Relaxed surfaces of CaZr2O4 (Cmcm)

Miller indices refer to the conventional cell with roughly a = 3.3 Å, b = 10.3 Å, c = 10.5 Å. A slab's termination, or an adsorbate's site, needn't be the most stable one. Unless it was free, the lattice is the bulk crystal's, which may come from another functional.

A (130) slab (8 Ca, 32 O and 16 Zr atoms), relaxed in RPBE:
56
Lattice="7.1875 0 0 0 10.7298 0 0 0 23.9196" pbc="T T F"
O 4.029 8.047 7.114
Ca 1.665 8.047 7.616
O 6.896 6.524 7.995
O 6.896 9.571 7.995
Zr 4.801 6.416 8.128
Zr 4.801 9.678 8.128
O 2.648 5.662 8.255
O 2.648 10.433 8.255
Ca 3.917 2.682 8.363
Zr 0.685 0.624 8.673
Zr 0.685 4.741 8.673
O 1.354 2.682 8.823
O 5.492 1.114 8.899
O 5.492 4.251 8.899
O 1.89 8.047 9.963
Ca 6.681 8.047 10.06
O 4.701 6.534 10.319
O 4.701 9.561 10.319
Zr 2.493 6.056 10.427
Zr 2.493 10.038 10.427
O 0.357 5.404 10.814
O 0.357 10.691 10.814
Zr 5.508 0.766 10.933
Zr 5.508 4.599 10.933
O 3.41 1.158 11.229
O 3.41 4.207 11.229
Ca 1.601 2.682 11.344
O 6.252 2.682 11.485
O 6.833 8.047 12.434
Ca 4.296 8.047 12.575
O 2.486 6.523 12.691
O 2.486 9.572 12.691
Zr 0.389 6.131 12.987
Zr 0.389 9.963 12.987
O 5.54 0.039 13.106
O 5.54 5.326 13.106
Zr 3.404 0.692 13.492
Zr 3.404 4.673 13.492
O 1.196 1.169 13.601
O 1.196 4.196 13.601
Ca 6.404 2.682 13.86
O 4.007 2.682 13.956
O 0.404 6.479 15.021
O 0.404 9.616 15.021
O 4.543 8.047 15.096
Zr 5.212 5.989 15.247
Zr 5.212 10.105 15.247
Ca 1.98 8.047 15.557
O 3.249 0.297 15.665
O 3.249 5.068 15.665
Zr 1.096 1.052 15.791
Zr 1.096 4.313 15.791
O 6.188 1.159 15.925
O 6.188 4.206 15.925
Ca 4.232 2.682 16.303
O 1.867 2.682 16.805

A (130) slab with N added as an adsorbate (8 Ca, 1 N, 32 O and 16 Zr atoms), relaxed in RPBE with the first 34 atoms held:
57
Lattice="7.1875 0 0 0 10.7298 0 0 0 23.9196" pbc="T T F"
O 4.029 8.047 5.864
Ca 1.665 8.047 6.366
O 6.896 6.524 6.745
O 6.896 9.571 6.745
Zr 4.801 6.416 6.878
Zr 4.801 9.678 6.878
O 2.648 5.662 7.005
O 2.648 10.433 7.005
Ca 3.917 2.682 7.113
Zr 0.685 0.624 7.423
Zr 0.685 4.741 7.423
O 5.492 1.114 7.649
O 1.354 2.682 7.573
O 5.492 4.251 7.649
O 1.89 8.047 8.713
Ca 6.681 8.047 8.81
O 4.701 6.534 9.069
O 4.701 9.561 9.069
Zr 2.493 6.056 9.177
Zr 2.493 10.038 9.177
O 0.357 5.404 9.564
O 0.357 10.691 9.564
Zr 5.508 0.766 9.683
Zr 5.508 4.599 9.683
O 3.41 1.158 9.979
O 3.41 4.207 9.979
Ca 1.601 2.682 10.094
O 6.252 2.682 10.235
O 6.833 8.047 11.184
Ca 4.296 8.047 11.325
O 2.486 6.523 11.441
O 2.486 9.572 11.441
Zr 0.389 6.131 11.737
Zr 0.389 9.963 11.737
O 5.448 5.297 11.822
O 5.453 0.106 11.851
Zr 3.388 0.661 12.32
Zr 3.404 4.707 12.303
O 1.245 1.144 12.437
O 1.254 4.242 12.433
Ca 6.402 2.624 12.502
O 4 2.69 12.77
O 4.728 8.051 13.472
O 0.173 6.425 13.838
O 0.175 9.682 13.818
O 3.518 0.012 14.184
O 3.601 5.24 14.217
Zr 5.369 9.66 14.636
Zr 0.842 1.03 14.705
Zr 0.803 4.382 14.711
Zr 5.391 6.508 14.677
O 6.099 0.97 15.168
Ca 4.271 2.916 15.163
O 1.851 2.714 15.376
O 6.115 4.526 15.365
Ca 0.973 8.116 15.423
N 5.829 8.096 15.853

A (130) slab (8 Ca, 32 O and 16 Zr atoms), relaxed in RPBE with the first 34 atoms held:
56
Lattice="7.1875 0 0 0 10.7298 0 0 0 23.9196" pbc="T T F"
O 4.029 8.047 5.864
Ca 1.665 8.047 6.366
O 6.896 6.524 6.745
O 6.896 9.571 6.745
Zr 4.801 6.416 6.878
Zr 4.801 9.678 6.878
O 2.648 5.662 7.005
O 2.648 10.433 7.005
Ca 3.917 2.682 7.113
Zr 0.685 0.624 7.423
Zr 0.685 4.741 7.423
O 5.492 1.114 7.649
O 1.354 2.682 7.573
O 5.492 4.251 7.649
O 1.89 8.047 8.713
Ca 6.681 8.047 8.81
O 4.701 6.534 9.069
O 4.701 9.561 9.069
Zr 2.493 6.056 9.177
Zr 2.493 10.038 9.177
O 0.357 5.404 9.564
O 0.357 10.691 9.564
Zr 5.508 0.766 9.683
Zr 5.508 4.599 9.683
O 3.41 1.158 9.979
O 3.41 4.207 9.979
Ca 1.601 2.682 10.094
O 6.252 2.682 10.235
O 6.833 8.047 11.184
Ca 4.296 8.047 11.325
O 2.486 6.523 11.441
O 2.486 9.572 11.441
Zr 0.389 6.131 11.737
Zr 0.389 9.963 11.737
O 5.507 0.019 11.852
O 5.508 5.344 11.852
Zr 3.376 0.693 12.233
Zr 3.375 4.671 12.233
O 1.188 1.166 12.332
O 1.187 4.199 12.332
Ca 6.397 2.682 12.611
O 4 2.682 12.653
O 4.807 8.047 13.637
O 0.331 6.439 13.76
O 0.331 9.655 13.76
Zr 5.19 6.013 14.042
Zr 5.189 10.082 14.043
O 3.249 0.392 14.397
O 3.249 4.973 14.397
Zr 1.065 1.038 14.561
O 6.156 1.184 14.601
O 6.157 4.179 14.601
Zr 1.065 4.326 14.56
Ca 4.184 2.682 15.045
Ca 0.703 8.047 15.25
O 1.786 2.682 15.569
